Relaxed structures: P-3m1 MgCl2(0001) on P63/mmc LiO(0001)

3 cells of MgCl2(0001) on 4 of LiO(0001), with [01-10] along [11-20]; the film is strained by −1.0% and −1.0% in the plane and +1.3% along its normal. The learned potential PET-MAD placed the film on the substrate, for up to three pairs of terminations. DFT then relaxed up to 6 Å on each side of the interface, with the rest of the substrate held and the rest of the film rigid, and the same atoms of each slab alone.

The interface (24 Cl, 40 Li, 12 Mg and 40 O atoms), relaxed in r2SCAN+rVV10:
116
Lattice="-6.2009 0 0 3.1004 -5.3701 0 0 0 53.76" pbc="T T F"
Li 1.52 -2.706 6.55
Li -0.031 -0.021 6.55
O -3.142 -3.608 7.125
O -4.692 -0.923 7.125
O 0.068 -3.545 7.281
O -1.482 -0.86 7.281
Li -1.456 -4.419 7.811
Li -3.006 -1.733 7.811
Li 1.468 -4.525 8.032
Li -0.083 -1.84 8.032
O -3.126 -3.594 8.652
O -4.676 -0.909 8.652
O 0.017 -3.571 8.806
O -1.533 -0.886 8.806
Li -3.091 -5.366 9.825
Li -4.641 -2.681 9.825
Li -1.563 -2.692 9.84
Li -3.114 -0.007 9.84
O -1.55 -4.475 10.945
O 1.55 -4.475 10.945
O -3.101 -1.79 10.945
O 0 -1.79 10.945
Li -3.101 -3.58 11.715
Li 0 -3.58 11.715
Li -4.651 -0.895 11.715
Li -1.55 -0.895 11.715
O -1.55 -4.475 12.484
O 1.55 -4.475 12.484
O -3.101 -1.79 12.484
O 0 -1.79 12.484
Li -1.55 -2.685 13.605
Li 1.55 -2.685 13.605
Li -3.1 0 13.605
Li 0 0 13.605
O -3.101 -3.58 14.726
O 0 -3.58 14.726
O -4.651 -0.895 14.726
O -1.55 -0.895 14.726
Li -1.55 -4.475 15.496
Li 1.55 -4.475 15.496
Li -3.101 -1.79 15.496
Li 0 -1.79 15.496
O -3.101 -3.58 16.266
O 0 -3.58 16.266
O -4.651 -0.895 16.266
O -1.55 -0.895 16.266
Li -1.55 -2.685 17.386
Li 1.55 -2.685 17.386
Li -3.1 0 17.386
Li 0 0 17.386
O -1.55 -4.475 18.507
O 1.55 -4.475 18.507
O -3.101 -1.79 18.507
O 0 -1.79 18.507
Li -3.101 -3.58 19.277
Li 0 -3.58 19.277
Li -4.651 -0.895 19.277
Li -1.55 -0.895 19.277
O -1.55 -4.475 20.033
O 1.546 -4.477 20.037
O -3.101 -1.79 20.033
O -0.004 -1.792 20.037
Li 0.003 -5.367 21.18
Li -1.547 -2.682 21.182
Li 1.528 -2.696 21.16
Li -0.022 -0.012 21.16
O -3.1 -3.577 22.203
O -4.649 -0.892 22.214
O -0.033 -3.596 22.376
O -1.581 -0.912 22.376
Li -1.645 -4.526 22.973
Li -3.193 -1.842 22.973
Li 1.645 -4.417 23.197
Li 0.092 -1.734 23.203
O -3.037 -3.541 23.727
O -4.589 -0.856 23.739
O -0.037 -3.594 23.901
O -1.585 -0.914 23.901
Li -1.587 -2.702 24.494
Li -3.127 -0.011 24.453
Cl -2.829 -3.468 26.842
Cl 0.249 -1.698 26.839
Cl 0.246 -5.265 26.881
Mg 2.347 -5.281 28.215
Mg -3.897 -1.705 28.234
Mg -0.785 -3.454 28.264
Cl -1.813 -5.271 29.619
Cl 1.299 -3.494 29.613
Cl -1.822 -1.675 29.624
Cl 0.243 -5.269 32.715
Cl -2.857 -3.479 32.715
Cl 0.243 -1.688 32.715
Mg 2.31 -5.269 34.096
Mg -0.79 -3.479 34.096
Mg -3.891 -1.689 34.096
Cl -1.824 -5.27 35.476
Cl 1.276 -3.48 35.476
Cl -1.824 -1.69 35.476
Cl 0.243 -5.269 38.634
Cl -2.857 -3.479 38.634
Cl 0.243 -1.688 38.634
Mg 2.31 -5.269 40.015
Mg -0.79 -3.479 40.015
Mg -3.891 -1.689 40.015
Cl -1.824 -5.27 41.394
Cl 1.276 -3.48 41.394
Cl -1.824 -1.69 41.394
Cl 0.236 -5.274 44.496
Cl -2.865 -3.484 44.496
Cl 0.236 -1.694 44.496
Mg 2.301 -5.275 45.873
Mg -0.799 -3.485 45.873
Mg -3.9 -1.694 45.873
Cl -1.831 -5.274 47.262
Cl 1.27 -3.485 47.262
Cl -1.831 -1.694 47.262

The strained slab of P-3m1 MgCl2(0001) alone (24 Cl and 12 Mg atoms), relaxed in r2SCAN+rVV10:
36
Lattice="-6.2009 0 0 3.1004 -5.3701 0 0 0 33.6" pbc="T T F"
Cl 0.232 -5.266 6.601
Cl -2.868 -3.476 6.601
Cl 0.232 -1.687 6.601
Mg 2.299 -5.263 7.989
Mg -0.801 -3.474 7.992
Mg -3.902 -1.684 7.989
Cl -1.834 -5.265 9.367
Cl 1.266 -3.476 9.368
Cl -1.834 -1.685 9.368
Cl 0.233 -5.269 12.453
Cl -2.868 -3.479 12.453
Cl 0.233 -1.689 12.453
Mg 2.3 -5.27 13.834
Mg -0.801 -3.48 13.834
Mg -3.901 -1.69 13.834
Cl -1.835 -5.271 15.213
Cl 1.266 -3.481 15.213
Cl -1.835 -1.69 15.213
Cl 0.233 -5.269 18.371
Cl -2.868 -3.479 18.371
Cl 0.233 -1.689 18.371
Mg 2.3 -5.27 19.752
Mg -0.801 -3.48 19.752
Mg -3.901 -1.69 19.752
Cl -1.835 -5.271 21.132
Cl 1.266 -3.481 21.132
Cl -1.835 -1.69 21.132
Cl 0.225 -5.275 24.234
Cl -2.875 -3.485 24.234
Cl 0.225 -1.695 24.234
Mg 2.291 -5.276 25.611
Mg -0.809 -3.485 25.611
Mg -3.91 -1.695 25.611
Cl -1.841 -5.275 27
Cl 1.26 -3.485 27
Cl -1.841 -1.695 27
